Relaxed surfaces of Th13Te12O14 (P4/nmm)

Miller indices refer to the conventional cell with roughly a = 4.1 Å, c = 98.3 Å. A slab's termination, or an adsorbate's site, needn't be the most stable one. Unless it was free, the lattice is the bulk crystal's, which may come from another functional.

A (001) slab (28 O, 24 Te and 26 Th atoms), relaxed in r2SCAN+rVV10 with the first 68 atoms held:
78
Lattice="4.1031 0 0 0 4.1031 0 0 0 111.7731" pbc="T T F"
Te 3.077 3.077 13.391
Te 1.026 1.026 15.549
Th 3.077 3.077 17.05
O 3.077 1.026 18.339
O 1.026 3.077 18.339
Th 1.026 1.026 19.629
Te 3.077 3.077 21.13
Te 1.026 1.026 23.287
Th 3.077 3.077 24.788
O 3.077 1.026 26.078
O 1.026 3.077 26.078
Th 1.026 1.026 27.367
Te 3.077 3.077 28.868
Te 1.026 1.026 31.026
Th 3.077 3.077 32.527
O 3.077 1.026 33.816
O 1.026 3.077 33.816
Th 1.026 1.026 35.106
Te 3.077 3.077 36.607
Te 1.026 1.026 38.764
Th 3.077 3.077 40.265
O 3.077 1.026 41.555
O 1.026 3.077 41.555
Th 1.026 1.026 42.844
Te 3.077 3.077 44.343
Te 1.026 1.026 46.489
Th 3.077 3.077 47.984
O 3.077 1.026 49.301
O 1.026 3.077 49.301
Th 1.026 1.026 50.649
O 3.077 1.026 52.017
O 1.026 3.077 52.017
Th 3.077 3.077 53.386
O 3.077 1.026 54.734
O 1.026 3.077 54.734
Th 1.026 1.026 56.051
Te 3.077 3.077 57.546
Te 1.026 1.026 59.691
Th 3.077 3.077 61.19
O 3.077 1.026 62.48
O 1.026 3.077 62.48
Th 1.026 1.026 63.77
Te 3.077 3.077 65.27
Te 1.026 1.026 67.428
Th 3.077 3.077 68.929
O 3.077 1.026 70.218
O 1.026 3.077 70.218
Th 1.026 1.026 71.508
Te 3.077 3.077 73.009
Te 1.026 1.026 75.166
Th 3.077 3.077 76.667
O 3.077 1.026 77.957
O 1.026 3.077 77.957
Th 1.026 1.026 79.246
Te 3.077 3.077 80.747
Te 1.026 1.026 82.905
Th 3.077 3.077 84.406
O 3.077 1.026 85.695
O 1.026 3.077 85.695
Th 1.026 1.026 86.985
Te 3.077 3.077 88.486
Te 1.026 1.026 90.644
Th 3.077 3.077 92.145
O 3.077 1.026 93.434
O 1.026 3.077 93.434
Th 1.026 1.026 94.723
Te 3.077 3.077 96.224
Te 1.026 1.026 98.382
Te 1.026 1.026 7.728
Th 3.077 3.077 9.322
O 3.077 1.026 10.602
O 1.026 3.077 10.602
Th 1.026 1.026 11.888
Th 3.077 3.077 99.885
O 3.077 1.026 101.171
O 1.026 3.077 101.171
Th 1.026 1.026 102.451
Te 3.077 3.077 104.046

A (101) slab (84 O, 72 Te and 78 Th atoms), relaxed in r2SCAN+rVV10 with the first 86 atoms held:
234
Lattice="4.1031 0 0 0 98.3966 0 0 0 27.8052" pbc="T T F"
Th 1.026 47.611 11.742
O 1.026 95.383 11.683
Th 3.077 96.73 11.739
O 3.077 48.899 11.796
O 1.026 98.097 11.796
O 1.026 2.415 11.909
Te 1.026 51.687 11.913
Th 3.077 3.73 11.964
Te 3.077 7.368 12.116
Th 1.026 55.343 12.065
O 3.077 56.631 12.119
O 1.026 10.154 12.232
Te 1.026 59.419 12.235
Th 3.077 11.443 12.286
Te 3.077 15.098 12.439
Th 1.026 63.075 12.388
O 3.077 64.363 12.442
O 1.026 17.886 12.555
Th 3.077 19.174 12.609
Te 1.026 67.151 12.558
Th 1.026 70.806 12.711
Te 3.077 22.83 12.761
O 3.077 72.095 12.764
O 1.026 25.617 12.878
Th 3.077 26.906 12.932
Te 1.026 74.883 12.881
Th 1.026 78.538 13.033
Te 3.077 30.561 13.084
O 3.077 79.826 13.087
O 1.026 33.349 13.201
Te 1.026 82.614 13.203
Th 3.077 34.638 13.254
Te 3.077 38.293 13.407
Th 1.026 86.27 13.356
O 3.077 87.558 13.41
O 1.026 41.081 13.523
Te 1.026 90.344 13.526
Th 3.077 42.37 13.577
Te 3.077 46.025 13.73
Th 1.026 93.982 13.678
O 3.077 95.297 13.733
O 1.026 48.813 13.846
O 3.077 98.012 13.846
Th 1.026 0.982 13.903
Th 3.077 50.102 13.9
O 3.077 2.329 13.959
Te 1.026 5.139 14.076
Te 3.077 53.757 14.052
Th 1.026 8.78 14.228
O 1.026 56.545 14.169
Th 3.077 57.834 14.222
O 3.077 10.069 14.282
Te 1.026 12.857 14.399
Te 3.077 61.489 14.375
O 1.026 64.277 14.491
Th 3.077 65.566 14.545
Th 1.026 16.512 14.551
O 3.077 17.8 14.605
Te 1.026 20.588 14.721
Te 3.077 69.221 14.698
O 1.026 72.009 14.814
Th 1.026 24.244 14.874
O 3.077 25.532 14.928
Th 3.077 73.297 14.868
Te 1.026 28.32 15.044
Te 3.077 76.953 15.02
O 1.026 79.741 15.137
Th 1.026 31.975 15.197
Th 3.077 81.029 15.19
O 3.077 33.264 15.25
Te 3.077 84.684 15.343
Te 1.026 36.052 15.367
Th 1.026 39.707 15.519
O 1.026 87.472 15.459
Th 3.077 88.761 15.513
O 3.077 40.996 15.573
Te 1.026 43.784 15.689
Te 3.077 92.402 15.665
Th 1.026 47.439 15.842
O 1.026 95.212 15.782
Th 3.077 96.559 15.839
O 3.077 48.728 15.896
O 1.026 97.926 15.896
O 1.026 2.244 16.009
Te 1.026 51.516 16.012
Th 3.077 3.559 16.064
Te 1.026 51.917 7.649
Te 3.077 7.497 7.807
Te 1.026 59.458 7.912
O 1.026 2.839 7.98
Te 3.077 15.403 8.113
O 3.077 56.325 8.134
Th 3.077 3.975 8.172
O 1.026 10.661 8.245
Th 1.026 55.35 8.207
Te 1.026 67.117 8.211
Th 3.077 11.625 8.41
Te 3.077 23.231 8.427
Th 1.026 63.202 8.516
O 3.077 64.123 8.452
Te 1.026 74.856 8.53
O 1.026 18.382 8.585
Th 3.077 19.294 8.722
Te 3.077 30.96 8.755
Th 1.026 70.997 8.83
O 3.077 71.904 8.777
O 1.026 26.14 8.922
Te 1.026 82.685 8.869
Th 3.077 27.036 9.047
Te 3.077 38.624 9.097
O 3.077 79.659 9.087
O 1.026 33.919 9.246
Th 1.026 78.733 9.151
Te 1.026 90.562 9.206
Th 3.077 34.831 9.385
O 3.077 87.374 9.392
Te 3.077 46.135 9.467
Th 1.026 86.397 9.478
O 1.026 41.734 9.58
Th 3.077 42.702 9.733
O 3.077 95.024 9.687
Th 3.077 50.239 9.782
O 3.077 2.552 9.912
Th 3.077 58.067 9.945
Th 1.026 93.969 9.856
Th 1.026 1.145 9.973
Te 1.026 5.407 10.049
Th 1.026 8.83 10
O 1.026 49.155 9.97
O 1.026 56.666 10.047
O 3.077 98.306 9.964
O 3.077 10.218 10.12
Te 3.077 53.77 10.079
Te 1.026 13.132 10.311
Th 1.026 16.546 10.324
Te 3.077 61.521 10.314
Th 3.077 65.847 10.303
O 1.026 64.412 10.379
O 3.077 17.97 10.48
Te 1.026 20.87 10.609
Th 1.026 24.293 10.641
Te 3.077 69.27 10.593
Th 3.077 73.601 10.645
O 1.026 72.162 10.703
O 3.077 25.724 10.821
Te 1.026 28.614 10.948
Th 1.026 32.049 10.945
Te 3.077 77.014 10.903
O 1.026 79.916 11.008
Th 3.077 81.346 10.973
O 3.077 33.472 11.142
Th 1.026 39.839 11.234
Te 1.026 36.359 11.316
Te 3.077 84.748 11.255
O 1.026 87.664 11.299
Th 3.077 89.053 11.302
O 3.077 41.229 11.459
Te 1.026 44.1 11.743
Te 3.077 92.44 11.656
Te 3.077 7.059 16.068
O 1.026 9.925 16.347
Th 1.026 54.992 16.28
O 3.077 56.402 16.277
Te 1.026 59.335 16.367
Te 3.077 14.79 16.49
Th 3.077 11.314 16.571
Th 1.026 62.758 16.599
O 3.077 64.195 16.555
O 1.026 17.676 16.661
Te 1.026 67.09 16.692
Th 3.077 19.1 16.859
Te 3.077 22.536 16.861
Th 1.026 70.501 16.928
O 3.077 71.946 16.864
O 1.026 25.425 16.981
Te 1.026 74.834 16.997
Th 3.077 26.857 17.163
Te 3.077 30.28 17.202
O 3.077 79.696 17.193
O 1.026 33.178 17.322
Th 1.026 78.258 17.273
Te 1.026 82.581 17.265
Th 3.077 34.605 17.48
Te 3.077 38.021 17.504
O 3.077 87.425 17.531
Te 1.026 90.295 17.508
Th 1.026 86.021 17.629
O 3.077 2.008 17.72
O 1.026 40.937 17.682
Th 3.077 42.33 17.805
Te 3.077 45.81 17.775
O 3.077 95.065 17.79
O 3.077 97.757 17.816
Th 1.026 0.876 17.903
Th 3.077 50 17.893
Th 1.026 93.704 17.933
O 1.026 48.795 17.995
Th 1.026 8.457 18.075
Th 3.077 57.626 18.102
O 3.077 9.423 18.23
O 1.026 56.664 18.178
Te 1.026 5.027 18.362
Th 1.026 16.32 18.42
Te 3.077 53.517 18.385
Th 3.077 65.34 18.431
O 1.026 64.436 18.48
O 3.077 17.23 18.559
Te 1.026 12.525 18.712
Te 3.077 61.491 18.722
Th 1.026 24.12 18.759
O 1.026 72.195 18.794
Th 3.077 73.086 18.751
O 3.077 25.011 18.882
Te 1.026 20.18 19.052
Th 1.026 31.864 19.085
Te 3.077 69.293 19.06
O 1.026 79.982 19.124
Th 3.077 80.894 19.064
O 3.077 32.771 19.219
Te 1.026 27.906 19.381
Th 1.026 39.542 19.397
Te 3.077 77.018 19.376
Th 3.077 88.718 19.383
O 1.026 87.752 19.456
O 3.077 40.503 19.557
O 1.026 95.248 19.551
Th 3.077 96.445 19.596
Te 1.026 35.732 19.694
Th 1.026 47.222 19.655
Te 3.077 84.647 19.673
O 1.026 97.876 19.702
O 3.077 48.385 19.809
Te 1.026 43.661 19.982
Te 3.077 92.127 20.009

A (101) slab (84 O, 72 Te and 78 Th atoms), relaxed in r2SCAN+rVV10 with the first 108 atoms held:
234
Lattice="4.1031 0 0 0 98.3966 0 0 0 29.7416" pbc="T T F"
Te 3.077 7.368 12.116
Th 1.026 55.343 12.065
O 3.077 56.631 12.119
O 1.026 10.154 12.232
Te 1.026 59.419 12.235
Th 3.077 11.443 12.286
Te 3.077 15.098 12.439
Th 1.026 63.075 12.388
O 3.077 64.363 12.442
O 1.026 17.886 12.555
Th 3.077 19.174 12.609
Te 1.026 67.151 12.558
Th 1.026 70.806 12.711
Te 3.077 22.83 12.761
O 3.077 72.095 12.764
O 1.026 25.617 12.878
Th 3.077 26.906 12.932
Te 1.026 74.883 12.881
Th 1.026 78.538 13.033
Te 3.077 30.561 13.084
O 3.077 79.826 13.087
O 1.026 33.349 13.201
Te 1.026 82.614 13.203
Th 3.077 34.638 13.254
Te 3.077 38.293 13.407
Th 1.026 86.27 13.356
O 3.077 87.558 13.41
O 1.026 41.081 13.523
Te 1.026 90.344 13.526
Th 3.077 42.37 13.577
Te 3.077 46.025 13.73
Th 1.026 93.982 13.678
O 3.077 95.297 13.733
O 1.026 48.813 13.846
O 3.077 98.012 13.846
Th 1.026 0.982 13.903
Th 3.077 50.102 13.9
O 3.077 2.329 13.959
Te 1.026 5.139 14.076
Te 3.077 53.757 14.052
Th 1.026 8.78 14.228
O 1.026 56.545 14.169
Th 3.077 57.834 14.222
O 3.077 10.069 14.282
Te 1.026 12.857 14.399
Te 3.077 61.489 14.375
O 1.026 64.277 14.491
Th 3.077 65.566 14.545
Th 1.026 16.512 14.551
O 3.077 17.8 14.605
Te 1.026 20.588 14.721
Te 3.077 69.221 14.698
O 1.026 72.009 14.814
Th 1.026 24.244 14.874
O 3.077 25.532 14.928
Th 3.077 73.297 14.868
Te 1.026 28.32 15.044
Te 3.077 76.953 15.02
O 1.026 79.741 15.137
Th 1.026 31.975 15.197
Th 3.077 81.029 15.19
O 3.077 33.264 15.25
Te 3.077 84.684 15.343
Te 1.026 36.052 15.367
Th 1.026 39.707 15.519
O 1.026 87.472 15.459
Th 3.077 88.761 15.513
O 3.077 40.996 15.573
Te 1.026 43.784 15.689
Te 3.077 92.402 15.665
Th 1.026 47.439 15.842
O 1.026 95.212 15.782
Th 3.077 96.559 15.839
O 3.077 48.728 15.896
O 1.026 97.926 15.896
O 1.026 2.244 16.009
Te 1.026 51.516 16.012
Th 3.077 3.559 16.064
Te 3.077 7.197 16.216
Th 1.026 55.171 16.165
O 3.077 56.46 16.218
O 1.026 9.983 16.332
Te 1.026 59.248 16.335
Th 3.077 11.272 16.386
Te 3.077 14.927 16.538
Th 1.026 62.903 16.487
O 3.077 64.192 16.541
O 1.026 17.715 16.655
Th 3.077 19.003 16.708
Te 1.026 66.98 16.657
Th 1.026 70.635 16.81
Te 3.077 22.658 16.861
O 3.077 71.924 16.864
O 1.026 25.446 16.977
Th 3.077 26.735 17.031
Te 1.026 74.712 16.98
Th 1.026 78.367 17.133
Te 3.077 30.39 17.184
O 3.077 79.655 17.186
O 1.026 33.178 17.3
Te 1.026 82.443 17.303
Th 3.077 34.467 17.354
Te 3.077 38.122 17.506
Th 1.026 86.098 17.455
O 3.077 87.387 17.509
O 1.026 40.91 17.623
Te 1.026 90.173 17.625
Th 3.077 42.199 17.676
Te 3.077 7.63 7.802
O 1.026 2.892 7.97
Te 3.077 15.454 8.106
Th 3.077 3.932 8.231
O 1.026 10.665 8.253
Th 3.077 11.591 8.403
Te 3.077 23.247 8.42
O 1.026 18.376 8.591
Th 3.077 19.274 8.717
Te 3.077 31.009 8.737
O 1.026 26.104 8.924
Th 3.077 26.985 9.035
Te 3.077 38.761 9.055
O 1.026 33.831 9.253
Th 3.077 34.703 9.355
Te 3.077 46.511 9.377
O 1.026 41.558 9.581
Th 3.077 42.423 9.676
Te 3.077 54.358 9.772
O 1.026 49.29 9.918
O 3.077 2.604 9.973
Th 1.026 8.823 9.991
Th 3.077 50.153 10.009
O 3.077 98.303 9.994
Th 1.026 1.112 10.057
Te 1.026 5.444 10.062
O 3.077 10.239 10.147
O 1.026 57.095 10.116
Te 3.077 62.045 10.126
Te 1.026 13.135 10.301
Th 1.026 16.543 10.323
Th 3.077 57.863 10.253
O 1.026 64.821 10.442
O 3.077 17.973 10.49
Te 3.077 69.76 10.456
Te 1.026 20.866 10.601
Th 1.026 24.275 10.649
Th 3.077 65.601 10.581
O 3.077 25.71 10.826
O 1.026 72.555 10.768
Te 3.077 77.46 10.791
Te 1.026 28.599 10.915
Th 3.077 73.344 10.908
Th 1.026 32.006 10.974
O 1.026 80.292 11.094
Te 3.077 85.127 11.137
O 3.077 33.444 11.156
Te 1.026 36.332 11.231
Th 3.077 81.1 11.238
Th 1.026 39.735 11.3
O 1.026 88.038 11.422
O 3.077 41.176 11.484
Te 1.026 44.064 11.549
Te 3.077 92.71 11.453
Th 1.026 47.469 11.625
Th 3.077 88.883 11.571
O 3.077 48.91 11.816
O 1.026 2.477 11.921
Te 1.026 51.825 11.859
Th 3.077 96.661 11.877
O 1.026 98.229 11.882
Th 3.077 3.807 12.101
O 1.026 95.641 12.063
Th 1.026 93.734 17.641
O 3.077 1.9 17.678
O 3.077 95.064 17.821
Th 1.026 0.88 17.864
Te 3.077 45.716 17.882
O 1.026 48.631 17.925
O 3.077 97.709 17.859
Th 3.077 50.073 18.116
Th 1.026 8.658 18.17
Te 3.077 53.477 18.193
Te 1.026 4.831 18.288
O 3.077 9.503 18.32
O 1.026 56.365 18.258
Th 3.077 57.806 18.442
Th 1.026 16.441 18.503
Te 3.077 61.209 18.51
Te 1.026 12.414 18.605
O 3.077 17.249 18.647
O 1.026 64.098 18.586
Th 1.026 24.197 18.834
Th 3.077 65.535 18.767
Te 3.077 68.942 18.826
O 1.026 71.831 18.915
Te 1.026 20.081 18.951
O 3.077 24.986 18.974
Th 3.077 73.266 19.093
Te 3.077 76.675 19.14
Th 1.026 31.941 19.161
Te 1.026 27.782 19.286
O 3.077 32.72 19.299
O 1.026 79.568 19.251
Th 3.077 80.998 19.419
Te 3.077 84.406 19.441
Th 1.026 39.678 19.489
Te 1.026 35.496 19.615
O 3.077 40.447 19.625
O 1.026 87.302 19.595
Th 1.026 47.388 19.733
Te 3.077 92.097 19.679
Th 3.077 96.429 19.685
O 1.026 97.635 19.748
O 3.077 48.252 19.823
Th 3.077 88.718 19.751
O 1.026 94.937 19.769
Te 1.026 43.183 19.969
Th 1.026 55.118 20.066
O 3.077 55.983 20.161
Te 1.026 51.03 20.364
Th 1.026 62.838 20.387
O 3.077 63.711 20.488
Te 1.026 58.78 20.686
Th 1.026 70.556 20.706
O 3.077 71.438 20.817
Te 1.026 66.532 21.004
Th 1.026 78.267 21.025
O 3.077 79.165 21.151
Te 1.026 74.294 21.322
Th 1.026 85.95 21.339
O 3.077 86.877 21.489
Th 1.026 93.609 21.511
Te 1.026 82.087 21.636
O 3.077 94.649 21.772
Te 1.026 89.911 21.939

A (102) slab (84 O, 72 Te and 78 Th atoms), relaxed in r2SCAN+rVV10 with the first 84 atoms held:
234
Lattice="4.1031 0 0 0 98.6529 0 0 0 27.8203" pbc="T T F"
O 1.026 9.488 11.714
Th 3.077 10.773 11.821
Te 1.026 35.574 11.833
Te 3.077 61.031 11.899
Th 1.026 85.832 11.91
O 3.077 87.117 12.018
Te 3.077 14.419 12.125
Th 1.026 39.22 12.137
O 1.026 63.812 12.131
O 3.077 40.505 12.244
Th 3.077 65.097 12.238
Te 1.026 89.896 12.25
O 1.026 17.199 12.358
Th 3.077 18.484 12.465
Te 1.026 43.286 12.476
Te 3.077 68.743 12.543
Th 1.026 93.524 12.552
O 3.077 94.836 12.662
Te 3.077 22.13 12.769
Th 1.026 46.932 12.781
O 1.026 71.523 12.775
O 3.077 48.217 12.888
Th 3.077 72.808 12.882
O 3.077 97.544 12.888
Th 1.026 0.254 13.002
O 1.026 24.911 13.001
O 3.077 1.598 13.114
Th 3.077 26.196 13.108
Te 1.026 50.998 13.12
Te 3.077 76.454 13.186
Te 1.026 4.4 13.348
Te 3.077 29.842 13.413
Th 1.026 54.644 13.424
O 1.026 79.235 13.418
O 3.077 55.929 13.532
Th 3.077 80.52 13.526
O 1.026 32.623 13.645
Th 1.026 8.032 13.651
O 3.077 9.317 13.758
Th 3.077 33.908 13.752
Te 1.026 58.71 13.764
Te 3.077 84.166 13.83
Te 1.026 12.098 13.99
Te 3.077 37.554 14.057
Th 1.026 62.356 14.068
O 1.026 86.947 14.062
O 3.077 63.641 14.175
Th 3.077 88.232 14.169
Th 1.026 15.744 14.295
O 1.026 40.335 14.289
O 3.077 17.029 14.402
Th 3.077 41.62 14.396
Te 1.026 66.422 14.407
Te 3.077 91.864 14.472
Te 1.026 19.809 14.634
Te 3.077 45.266 14.7
Th 1.026 70.068 14.712
O 1.026 94.666 14.706
O 3.077 71.353 14.819
Th 3.077 96.009 14.819
Th 1.026 23.455 14.938
O 1.026 48.047 14.932
O 1.026 97.373 14.932
O 3.077 24.74 15.046
Th 3.077 49.332 15.04
Te 1.026 74.133 15.051
O 1.026 1.427 15.158
Th 3.077 2.739 15.268
Te 1.026 27.521 15.278
Te 3.077 52.978 15.344
Th 1.026 77.779 15.356
O 3.077 79.064 15.463
Te 3.077 6.368 15.571
Th 1.026 31.167 15.582
O 1.026 55.758 15.576
O 3.077 32.452 15.689
Th 3.077 57.043 15.683
Te 1.026 81.845 15.695
O 1.026 9.147 15.803
Th 3.077 10.432 15.91
Te 1.026 35.233 15.921
Te 3.077 60.69 15.988
Th 1.026 85.491 15.999
O 3.077 86.776 16.106
Te 3.077 61.95 7.594
Te 3.077 15.325 7.817
Th 1.026 86.601 7.935
Te 1.026 90.161 7.892
Te 1.026 43.282 8.057
O 3.077 87.449 8.127
Th 1.026 39.904 8.204
Te 3.077 69.468 8.197
O 1.026 64.495 8.296
Th 3.077 65.297 8.336
O 3.077 94.488 8.301
Te 3.077 22.912 8.417
O 3.077 40.683 8.426
O 1.026 17.847 8.538
Th 3.077 18.636 8.562
Th 1.026 93.629 8.63
Te 1.026 50.929 8.692
Te 3.077 77.323 8.819
Te 3.077 84.294 8.843
Th 1.026 47.464 8.891
O 1.026 72.094 8.882
Te 1.026 4.566 9.011
O 3.077 48.263 8.956
Th 3.077 72.908 8.955
O 1.026 25.531 9.109
Te 3.077 30.592 9.061
O 3.077 97.749 9.064
Th 1.026 0.608 9.249
Th 3.077 26.344 9.192
Te 3.077 37.59 9.254
O 3.077 1.658 9.408
Te 1.026 58.645 9.388
Th 1.026 55.204 9.545
O 3.077 55.99 9.617
O 1.026 79.879 9.574
Th 3.077 80.672 9.586
Th 1.026 8.445 9.715
O 3.077 9.201 9.661
Te 1.026 12.002 9.739
O 1.026 33.215 9.708
Th 3.077 34.003 9.804
Th 1.026 62.608 9.848
O 1.026 87.297 9.993
Th 1.026 15.953 10.079
Th 3.077 88.814 10.075
O 3.077 64.045 10.164
O 1.026 40.622 10.263
Th 3.077 42.177 10.273
Te 1.026 66.903 10.291
O 3.077 17.418 10.4
Te 1.026 20.293 10.498
Te 3.077 45.517 10.52
Th 1.026 70.238 10.527
Te 3.077 92.084 10.472
O 1.026 94.924 10.501
Th 1.026 23.648 10.74
O 3.077 71.691 10.767
Te 1.026 74.598 10.838
Th 3.077 96.373 10.757
O 1.026 48.371 10.886
Th 3.077 49.847 10.874
O 1.026 97.667 10.945
O 3.077 25.097 10.997
Th 3.077 3.211 11.066
Te 1.026 27.978 11.121
O 1.026 1.745 11.154
Te 3.077 53.216 11.16
Th 1.026 77.987 11.176
Th 1.026 31.339 11.398
O 3.077 79.464 11.432
Te 3.077 6.642 11.538
Th 3.077 57.588 11.508
Te 1.026 82.401 11.507
O 3.077 32.778 11.638
O 1.026 56.058 11.557
O 1.026 63.486 16.182
Te 3.077 13.863 16.314
Th 1.026 38.675 16.312
O 3.077 40.206 16.263
Te 1.026 89.621 16.282
O 1.026 16.8 16.388
Th 3.077 64.925 16.422
Th 3.077 18.277 16.645
Te 1.026 43.048 16.661
Te 3.077 68.286 16.699
O 3.077 94.519 16.666
O 1.026 71.167 16.824
Th 1.026 93.053 16.755
Th 1.026 46.416 16.946
O 3.077 47.893 16.934
O 3.077 97.249 16.875
Te 3.077 21.665 16.982
O 1.026 24.572 17.053
Th 3.077 72.616 17.08
Th 1.026 98.544 17.063
O 3.077 1.339 17.319
Te 1.026 4.18 17.348
Th 3.077 26.026 17.293
Te 1.026 50.746 17.301
Te 3.077 75.971 17.322
O 1.026 78.846 17.42
Te 3.077 29.361 17.53
Th 1.026 54.087 17.548
O 3.077 55.642 17.557
Th 1.026 7.45 17.745
O 1.026 32.218 17.657
Th 3.077 80.311 17.742
O 3.077 8.967 17.827
Th 3.077 33.655 17.972
Th 1.026 62.26 18.016
O 3.077 63.048 18.113
Te 3.077 84.262 18.081
Th 3.077 87.819 18.105
Th 1.026 15.592 18.235
O 3.077 16.385 18.246
O 1.026 40.273 18.203
O 1.026 87.063 18.159
Th 3.077 41.06 18.276
Te 3.077 37.619 18.432
O 1.026 94.606 18.412
Te 1.026 58.674 18.566
Th 1.026 69.92 18.628
Th 3.077 95.656 18.572
O 3.077 70.732 18.711
Te 1.026 65.672 18.759
Te 3.077 91.698 18.809
O 1.026 97.168 18.757
Th 1.026 23.356 18.865
O 3.077 24.17 18.939
O 1.026 48 18.864
Th 3.077 48.799 18.929
Te 1.026 11.97 18.977
Te 1.026 18.941 19.001
Te 3.077 45.335 19.128
Th 3.077 2.635 19.19
Th 1.026 77.627 19.258
O 3.077 78.417 19.282
O 1.026 55.581 19.395
Te 1.026 73.352 19.403
O 1.026 1.776 19.519
Th 1.026 30.966 19.484
O 3.077 31.768 19.525
Te 1.026 26.795 19.624
Th 3.077 56.359 19.616
O 1.026 8.815 19.694
Te 3.077 52.981 19.764
Te 3.077 6.102 19.928
Th 3.077 9.662 19.885
Te 1.026 80.939 20.003
Te 1.026 34.313 20.226
